Relaxed structures: Fm-3m YH2(111) on Fm-3m CaF2(111)

7 cells of YH2(111) on 7 of CaF2(111), with [1-32] along [2-31]; the film is strained by +4.5% and +4.5% in the plane and −1.2% along its normal. The learned potential PET-MAD placed the film on the substrate, for up to three pairs of terminations. DFT then relaxed up to 6 Å on each side of the interface, with the rest of the substrate held and the rest of the film rigid, and the same atoms of each slab alone.

The interface (42 Ca, 84 F, 56 H and 28 Y atoms), relaxed in r2SCAN+rVV10:
210
Lattice="-1.9187 9.9698 0 -7.6747 -6.6465 0 0 0 43.2" pbc="T T F"
F -5.752 -3.321 6.832
F -7.67 0.002 6.832
F -3.833 0.002 6.832
F -9.589 3.325 6.832
F -5.752 3.325 6.832
F -1.914 3.325 6.832
F -3.833 6.649 6.832
Ca -7.673 -2.217 7.64
Ca -3.835 -2.217 7.64
Ca -5.754 1.106 7.64
Ca -1.917 1.106 7.64
Ca -7.673 4.429 7.64
Ca -3.835 4.429 7.64
Ca -1.917 7.753 7.64
F -7.67 -4.431 8.431
F -5.752 -1.108 8.431
F -1.914 -1.108 8.431
F -7.67 2.216 8.431
F -3.833 2.216 8.431
F -5.752 5.539 8.431
F -1.914 5.539 8.431
F -7.674 -2.216 9.973
F -3.837 -2.216 9.973
F -5.756 1.107 9.973
F -1.918 1.107 9.973
F -7.674 4.431 9.973
F -3.837 4.43 9.973
F -1.918 7.754 9.973
Ca -7.678 -4.432 10.757
Ca -5.76 -1.108 10.757
Ca -1.922 -1.108 10.757
Ca -7.678 2.215 10.757
Ca -3.841 2.215 10.757
Ca -5.76 5.538 10.757
Ca -1.922 5.538 10.757
F -5.756 -3.325 11.546
F -7.675 -0.002 11.546
F -3.837 -0.002 11.546
F -5.756 3.322 11.546
F -1.919 3.322 11.546
F -3.837 6.645 11.546
F -1.919 9.968 11.546
F -7.675 -4.431 13.117
F -5.756 -1.108 13.117
F -1.919 -1.108 13.117
F -7.675 2.216 13.117
F -3.837 2.216 13.117
F -5.756 5.539 13.117
F -1.919 5.539 13.117
Ca -5.756 -3.323 13.9
Ca -7.675 0 13.9
Ca -3.837 0 13.9
Ca 0 0 13.9
Ca -5.756 3.323 13.9
Ca -1.919 3.323 13.9
Ca -3.837 6.646 13.9
F -7.675 -2.216 14.683
F -3.837 -2.216 14.683
F -5.756 1.108 14.683
F -1.919 1.108 14.683
F -7.675 4.431 14.683
F -3.837 4.431 14.683
F -1.919 7.754 14.683
F -5.756 -3.323 16.25
F -7.675 0 16.25
F -3.837 0 16.25
F 0 0 16.25
F -5.756 3.323 16.25
F -1.919 3.323 16.25
F -3.837 6.646 16.25
Ca -7.675 -2.216 17.033
Ca -3.837 -2.216 17.033
Ca -5.756 1.108 17.033
Ca -1.919 1.108 17.033
Ca -7.675 4.431 17.033
Ca -3.837 4.431 17.033
Ca -1.919 7.754 17.033
F -7.675 -4.431 17.817
F -5.756 -1.108 17.817
F -1.919 -1.108 17.817
F -7.675 2.216 17.817
F -3.837 2.216 17.817
F -5.756 5.539 17.817
F -1.919 5.539 17.817
F -7.647 -2.201 19.413
F -3.842 -2.217 19.376
F -5.781 1.122 19.413
F -1.918 1.107 19.373
F -7.67 4.426 19.376
F -3.835 4.436 19.376
F -1.918 7.723 19.413
Ca -7.659 -4.442 20.141
Ca -1.934 -1.116 20.142
Ca -3.835 2.233 20.141
Ca -5.755 5.538 20.145
Ca -5.745 -1.116 20.213
Ca -7.672 2.226 20.214
Ca -1.928 5.534 20.213
F -3.852 0.025 20.926
F -1.887 3.323 20.925
F -1.932 9.942 20.927
F -5.673 -3.352 21.001
F -5.771 3.408 21.002
F -3.902 6.589 21.002
F -7.673 -0.001 21.061
F -7.601 -4.446 22.409
F -1.964 -1.164 22.411
F -3.86 2.282 22.41
F -5.648 -1.174 22.597
F -7.667 2.336 22.597
F -2.026 5.479 22.596
F -5.753 5.538 22.928
Ca -0.116 -0.094 23.277
Ca -3.853 0.148 23.277
Ca -1.777 3.265 23.274
Ca -5.852 -3.414 23.388
Ca -7.67 -0.002 23.4
Ca -5.628 3.282 23.39
Ca -3.862 6.774 23.39
F -1.915 1.107 23.805
F -7.588 -2.174 24.122
F -5.832 1.158 24.127
F -1.919 7.657 24.123
F -6.561 -5.425 24.587
F -3.324 -1.572 24.593
F -3.53 3.664 24.589
H -5.197 -3.016 25.504
H -6.293 3.65 25.511
H -3.838 6.003 25.509
H -1.014 -0.749 25.836
H -7.667 -0.005 25.785
H -3.963 1.257 25.838
H -0.751 2.81 25.838
Y -6.986 -2.124 26.631
Y -6.171 1.653 26.632
Y -2.173 7.114 26.632
Y -7.457 -5.759 26.711
Y -3.167 -0.63 26.712
Y -2.787 3.065 26.709
Y -5.75 5.54 26.736
H -5.448 -0.446 27.14
H -8.39 2.141 27.141
H -1.485 4.946 27.143
H -6.036 -4.132 27.3
H -1.912 1.107 27.323
H -4.906 3.473 27.301
H -4.377 7.299 27.301
H -6.866 -2.069 28.835
H -6.283 1.71 28.835
H -2.172 6.971 28.835
H -7.388 -5.858 28.901
H -3.274 -0.646 28.903
H -2.739 3.153 28.902
H -5.746 5.529 28.89
Y -6.037 -4.118 29.526
Y -5.471 -0.358 29.493
Y -8.462 2.06 29.491
Y -4.917 3.451 29.527
Y -1.385 4.91 29.496
Y -4.358 7.284 29.528
Y -1.906 1.1 29.574
H -8.22 -3.786 30.275
H -4.651 -2.381 30.262
H -7.663 -0.003 30.252
H -4.107 1.409 30.275
H -7.113 3.795 30.262
H -3.555 5.225 30.262
H -2.989 9.02 30.276
H -6.026 -4.133 31.775
H -5.478 -0.335 31.775
H -1.914 1.09 31.775
H -8.493 2.039 31.775
H -4.929 3.463 31.775
H -1.366 4.888 31.775
H -4.381 7.261 31.775
Y -8.217 -3.817 32.491
Y -4.654 -2.393 32.491
Y -7.669 -0.019 32.491
Y -4.106 1.405 32.491
Y -7.121 3.779 32.491
Y -3.557 5.204 32.491
Y -3.009 9.002 32.491
H -7.395 -5.874 33.216
H -6.847 -2.076 33.216
H -3.284 -0.652 33.216
H -6.299 1.722 33.216
H -2.736 3.146 33.216
H -5.751 5.52 33.216
H -2.187 6.944 33.216
H -8.215 -3.816 34.8
H -4.651 -2.392 34.8
H -7.666 -0.018 34.8
H -4.103 1.406 34.8
H -7.118 3.78 34.8
H -3.555 5.204 34.8
H -3.007 9.002 34.8
Y -7.39 -5.872 35.4
Y -6.842 -2.074 35.4
Y -3.279 -0.649 35.4
Y -6.294 1.724 35.4
Y -2.731 3.149 35.4
Y -5.746 5.522 35.4
Y -2.183 6.947 35.4
H -6.027 -4.129 36.29
H -5.479 -0.331 36.29
H -1.915 1.093 36.29
H -8.494 2.042 36.29
H -4.93 3.467 36.29
H -1.367 4.891 36.29
H -4.382 7.265 36.29

The strained slab of Fm-3m YH2(111) alone (56 H and 28 Y atoms), relaxed in r2SCAN+rVV10:
84
Lattice="-1.9187 9.9698 0 -7.6747 -6.6465 0 0 0 24" pbc="T T F"
H -8.207 -3.795 6.785
H -4.644 -2.371 6.785
H -7.659 0.003 6.785
H -4.096 1.427 6.785
H -7.111 3.801 6.785
H -3.547 5.225 6.785
H -2.999 9.023 6.785
Y -7.387 -5.851 7.676
Y -6.839 -2.053 7.676
Y -3.275 -0.629 7.676
Y -6.29 1.745 7.676
Y -2.727 3.169 7.676
Y -5.742 5.543 7.676
Y -2.179 6.967 7.676
H -6.014 -4.111 8.223
H -5.466 -0.313 8.223
H -1.903 1.111 8.223
H -8.481 2.061 8.223
H -4.918 3.485 8.223
H -1.355 4.909 8.223
H -4.37 7.283 8.223
H -7.382 -5.857 9.841
H -6.834 -2.059 9.841
H -3.271 -0.635 9.841
H -6.286 1.739 9.841
H -2.722 3.163 9.841
H -5.737 5.537 9.841
H -2.174 6.961 9.841
Y -6.009 -4.114 10.511
Y -5.461 -0.316 10.511
Y -1.898 1.108 10.511
Y -8.476 2.057 10.511
Y -4.913 3.482 10.511
Y -1.35 4.906 10.511
Y -4.365 7.28 10.511
H -8.203 -3.79 11.255
H -4.64 -2.366 11.255
H -7.655 0.008 11.255
H -4.091 1.432 11.255
H -7.106 3.806 11.255
H -3.543 5.23 11.255
H -2.995 9.028 11.255
H -6.015 -4.118 12.765
H -5.467 -0.32 12.765
H -1.903 1.104 12.765
H -8.482 2.054 12.765
H -4.918 3.478 12.765
H -1.355 4.902 12.765
H -4.37 7.276 12.765
Y -8.206 -3.802 13.481
Y -4.643 -2.378 13.481
Y -7.658 -0.004 13.481
Y -4.095 1.42 13.481
Y -7.11 3.794 13.481
Y -3.546 5.218 13.481
Y -2.998 9.016 13.481
H -7.384 -5.859 14.206
H -6.836 -2.061 14.206
H -3.273 -0.637 14.206
H -6.288 1.737 14.206
H -2.725 3.161 14.206
H -5.74 5.535 14.206
H -2.176 6.959 14.206
H -8.204 -3.802 15.79
H -4.641 -2.377 15.79
H -7.656 -0.004 15.79
H -4.092 1.42 15.79
H -7.107 3.794 15.79
H -3.544 5.219 15.79
H -2.996 9.017 15.79
Y -7.38 -5.857 16.39
Y -6.831 -2.059 16.39
Y -3.268 -0.635 16.39
Y -6.283 1.739 16.39
Y -2.72 3.163 16.39
Y -5.735 5.537 16.39
Y -2.172 6.961 16.39
H -6.016 -4.114 17.28
H -5.468 -0.316 17.28
H -1.905 1.108 17.28
H -8.483 2.057 17.28
H -4.92 3.482 17.28
H -1.356 4.906 17.28
H -4.371 7.28 17.28
